Relaxed structures: P21/c HfO2(10-1) on Pmn21 AgCd2GaS4(110)

2 cells of HfO2(10-1) on 1 of AgCd2GaS4(110), with [101] along [001]; the film is strained by +3.2% and −1.4% in the plane and −1.5% along its normal. The learned potential PET-MAD placed the film on the substrate, for up to three pairs of terminations. DFT then relaxed up to 6 Å on each side of the interface, with the rest of the substrate held and the rest of the film rigid, and the same atoms of each slab alone.

The interface (10 Ag, 20 Cd, 10 Ga, 40 Hf, 80 O and 40 S atoms), relaxed in r2SCAN+rVV10:
200
Lattice="6.6091 0 0 0 10.6688 0 0 0 60.48" pbc="T T F"
S 2.608 1.434 7.352
S 5.817 4.287 7.805
Ag 0.316 2.09 7.92
Cd 3.55 3.474 8.309
S 2.611 8.671 8.55
Ga 3.265 0.118 9.04
S 5.586 0.179 9.054
Cd 0.244 8.737 9.18
Ga 6.561 4.816 9.836
S 2.227 4.896 9.897
S 5.804 6.901 10.438
Cd 3.289 7.12 10.404
S 2.552 0.924 11.086
Cd 0.01 1.098 11.199
S 5.823 3.457 11.536
Ag 3.278 3.331 11.621
Ag 0.008 7.913 12.59
S 2.542 7.794 12.73
Cd 3.335 10.179 13.029
S 5.872 10.296 13.138
Cd 0.03 4.174 13.819
S 2.567 4.301 13.916
Ga 3.316 6.408 14.364
S 5.591 6.4 14.373
Ga 0.011 0.412 15.144
S 2.287 0.42 15.135
S 5.872 2.519 15.592
Cd 3.335 2.646 15.689
S 2.567 7.193 16.37
Cd 0.03 7.31 16.479
S 5.847 9.694 16.778
Ag 3.312 9.575 16.918
Ag 0.008 3.448 17.853
S 2.542 3.329 17.994
Cd 3.335 5.713 18.292
S 5.872 5.83 18.401
Cd 0.03 10.377 19.082
S 2.567 10.504 19.18
Ga 3.316 1.943 19.627
S 5.591 1.935 19.637
Ga 0.011 6.615 20.407
S 2.287 6.623 20.398
S 5.872 8.722 20.855
Cd 3.335 8.849 20.953
S 2.567 2.727 21.633
Cd 0.03 2.844 21.742
S 5.847 5.229 22.041
Ag 3.312 5.11 22.181
Ag 0.008 9.651 23.116
S 2.542 9.532 23.257
Cd 3.335 1.248 23.555
S 5.872 1.365 23.665
Cd 0.03 5.912 24.345
S 2.567 6.039 24.443
Ga 3.316 8.146 24.89
S 5.591 8.138 24.9
Ga 0.011 2.149 25.671
S 2.287 2.157 25.661
S 5.872 4.256 26.118
Cd 3.335 4.383 26.216
S 2.567 8.931 26.896
Cd 0.03 9.047 27.006
S 5.847 0.763 27.304
Ag 3.312 0.644 27.444
Ag 6.587 5.249 28.375
S 2.506 5.066 28.498
Cd 3.26 7.472 28.893
S 5.813 7.63 28.931
Cd 0.103 1.54 29.53
S 2.634 1.408 29.762
Ga 3.266 3.561 30.056
S 5.512 3.702 30.086
Ga 6.525 8.517 30.902
S 2.207 8.402 31.094
S 6.127 10.665 31.386
Cd 3.682 10.473 31.517
S 2.116 4.222 31.923
Ag 3.257 6.366 32.145
Cd 6.207 4.808 32.234
S 5.58 7.191 32.517
O 4.647 3.766 33.564
O 4.187 9.569 33.578
Hf 2.627 3.637 34.394
O 0.667 4.678 34.465
Hf 2.504 9.021 34.485
O 0.627 10.023 34.459
O 1.034 7.525 34.739
O 1.083 2.194 34.765
Hf 5.762 8.649 34.781
Hf 5.884 3.275 35.033
O 3.833 7.844 35.437
O 3.856 2.484 35.521
O 2.855 5.235 35.569
O 2.773 10.534 35.732
Hf 0.873 5.961 36.124
Hf 0.847 0.57 36.185
O 5.493 10.15 36.346
O 5.528 4.832 36.379
O 5.954 7.41 36.627
O 5.987 2.02 36.752
Hf 4.066 6.344 36.826
Hf 4.048 0.99 36.876
O 2.127 6.95 37.439
O 2.106 1.595 37.501
O 1.064 4.268 37.512
O 1.048 9.599 37.547
Hf 5.76 9.016 38.219
Hf 5.769 3.69 38.264
O 3.81 4.731 38.349
O 3.811 10.044 38.374
O 4.278 7.496 38.629
O 4.273 2.178 38.655
Hf 2.322 3.224 38.737
Hf 2.321 8.553 38.749
O 0.396 2.637 39.458
O 5.961 5.302 39.499
O 0.396 7.971 39.458
O 5.961 10.636 39.499
Hf 4.021 0.555 40.183
Hf 4.021 5.889 40.183
O 2.08 4.838 40.308
O 2.08 10.172 40.308
O 2.557 2.064 40.59
O 2.557 7.398 40.59
Hf 0.618 1.016 40.716
Hf 0.618 6.35 40.716
O 5.286 1.601 41.401
O 4.241 4.265 41.44
O 5.286 6.935 41.401
O 4.241 9.6 41.44
Hf 2.304 3.684 42.129
Hf 2.304 9.019 42.129
O 0.366 4.733 42.256
O 0.366 10.068 42.256
O 0.836 2.173 42.533
O 0.836 7.507 42.533
Hf 5.506 3.22 42.659
Hf 5.506 8.554 42.659
O 3.568 2.637 43.347
O 3.568 7.971 43.347
O 2.524 5.302 43.389
O 2.524 10.636 43.389
Hf 0.584 0.555 44.072
Hf 0.584 5.889 44.072
O 5.253 4.838 44.197
O 5.253 10.172 44.197
O 5.729 2.064 44.479
O 5.729 7.398 44.479
Hf 3.79 1.016 44.605
Hf 3.79 6.35 44.605
O 1.849 1.601 45.29
O 0.805 4.265 45.329
O 1.849 6.935 45.29
O 0.805 9.6 45.329
Hf 5.477 3.684 46.018
Hf 5.477 9.019 46.018
O 3.539 4.733 46.145
O 3.539 10.068 46.145
O 4.009 2.173 46.422
O 4.009 7.507 46.422
Hf 2.069 3.22 46.548
Hf 2.069 8.554 46.548
O 0.132 2.637 47.236
O 0.132 7.971 47.236
O 5.697 5.302 47.278
O 5.697 10.636 47.278
Hf 3.77 0.542 48.002
O 1.808 4.843 48.05
Hf 3.77 5.877 48.002
O 1.808 10.178 48.05
O 2.275 2.06 48.37
O 2.275 7.394 48.37
Hf 0.327 1.018 48.5
Hf 0.327 6.352 48.5
O 4.029 4.166 49.147
O 4.029 9.5 49.147
O 5.021 1.546 49.274
O 5.021 6.881 49.274
Hf 2.063 3.68 49.826
Hf 2.063 9.014 49.826
O 0.146 4.729 50.084
O 0.146 10.063 50.084
O 0.571 2.209 50.367
O 0.571 7.543 50.367
Hf 5.239 3.3 50.588
Hf 5.239 8.634 50.588
O 2.396 0.119 50.785
O 2.396 5.454 50.785
O 3.253 2.746 51.204
O 3.253 8.081 51.204
Hf 0.295 0.702 51.791
Hf 0.295 6.037 51.791
O 5.089 4.875 52.022
O 5.089 10.209 52.022
Hf 3.531 0.972 52.129
Hf 3.531 6.307 52.129
O 5.441 2.021 52.26
O 5.441 7.355 52.26
O 1.78 0.905 53.12
O 1.78 6.24 53.12

The strained slab of P21/c HfO2(10-1) alone (40 Hf and 80 O atoms), relaxed in r2SCAN+rVV10:
120
Lattice="6.6091 0 0 0 10.6688 0 0 0 33.6" pbc="T T F"
O 4.315 3.562 7.074
O 4.315 8.897 7.074
O 0.655 4.686 7.923
O 0.655 10.021 7.923
Hf 2.569 3.636 8.061
Hf 2.569 8.97 8.061
O 1.007 2.208 8.163
O 1.007 7.542 8.163
Hf 5.803 3.376 8.387
Hf 5.803 8.71 8.387
O 2.846 0.097 8.96
O 2.846 5.431 8.96
O 3.677 2.818 9.439
O 3.678 8.153 9.439
Hf 0.854 0.637 9.588
Hf 0.854 5.971 9.588
O 5.524 4.88 9.809
O 5.524 10.214 9.809
O 5.939 2.059 10.082
O 5.938 7.393 10.082
Hf 4.03 1.006 10.345
Hf 4.03 6.341 10.345
O 1.076 4.197 10.881
O 1.076 9.532 10.881
O 2.06 1.484 11.035
O 2.06 6.818 11.035
Hf 5.769 3.68 11.676
Hf 5.769 9.015 11.676
O 3.818 4.729 11.791
O 3.818 10.064 11.791
O 4.292 2.176 12.12
O 4.292 7.51 12.12
Hf 2.33 3.208 12.159
Hf 2.33 8.543 12.159
O 0.398 2.636 12.888
O 5.963 5.301 12.929
O 0.398 7.971 12.888
O 5.963 10.636 12.929
Hf 4.023 0.554 13.613
Hf 4.023 5.888 13.613
O 2.082 4.838 13.738
O 2.082 10.172 13.738
O 2.559 2.064 14.02
O 2.559 7.398 14.02
Hf 0.62 1.015 14.146
Hf 0.62 6.35 14.146
O 5.288 1.6 14.831
O 5.288 6.935 14.831
O 4.243 4.265 14.87
O 4.243 9.599 14.87
Hf 2.306 3.684 15.559
Hf 2.306 9.018 15.559
O 0.368 4.733 15.685
O 0.368 10.067 15.685
O 0.838 2.172 15.963
O 0.838 7.507 15.963
Hf 5.508 3.219 16.089
Hf 5.508 8.554 16.089
O 3.57 2.636 16.777
O 2.526 5.301 16.819
O 3.57 7.971 16.777
O 2.526 10.636 16.819
Hf 0.586 0.554 17.502
Hf 0.586 5.888 17.502
O 5.255 4.838 17.627
O 5.255 10.172 17.627
O 5.731 2.064 17.909
O 5.731 7.398 17.909
Hf 3.792 1.015 18.035
Hf 3.792 6.35 18.035
O 1.851 1.6 18.72
O 1.851 6.935 18.72
O 0.806 4.265 18.759
O 0.806 9.599 18.759
Hf 5.479 3.684 19.448
Hf 5.479 9.018 19.448
O 3.54 4.733 19.575
O 3.54 10.067 19.575
O 4.01 2.172 19.852
O 4.01 7.507 19.852
Hf 2.071 3.219 19.978
Hf 2.071 8.554 19.978
O 0.134 2.636 20.666
O 5.699 5.301 20.707
O 0.134 7.971 20.666
O 5.699 10.636 20.707
Hf 3.772 0.542 21.432
Hf 3.772 5.876 21.432
O 1.809 4.843 21.48
O 1.809 10.177 21.48
O 2.276 2.059 21.8
O 2.276 7.394 21.8
Hf 0.328 1.017 21.93
Hf 0.328 6.351 21.93
O 4.031 4.165 22.576
O 4.031 9.5 22.576
O 5.023 1.546 22.704
O 5.023 6.88 22.704
Hf 2.064 3.679 23.256
Hf 2.064 9.014 23.256
O 0.148 4.729 23.514
O 0.148 10.063 23.514
O 0.573 2.209 23.797
O 0.573 7.543 23.797
Hf 5.241 3.3 24.018
Hf 5.241 8.634 24.018
O 2.397 0.119 24.215
O 2.397 5.453 24.215
O 3.255 2.746 24.634
O 3.255 8.08 24.634
Hf 0.297 0.702 25.221
Hf 0.297 6.036 25.221
O 5.091 4.874 25.452
O 5.091 10.209 25.452
Hf 3.533 0.972 25.559
Hf 3.533 6.306 25.559
O 5.443 2.02 25.69
O 5.443 7.355 25.69
O 1.782 0.905 26.55
O 1.782 6.239 26.55
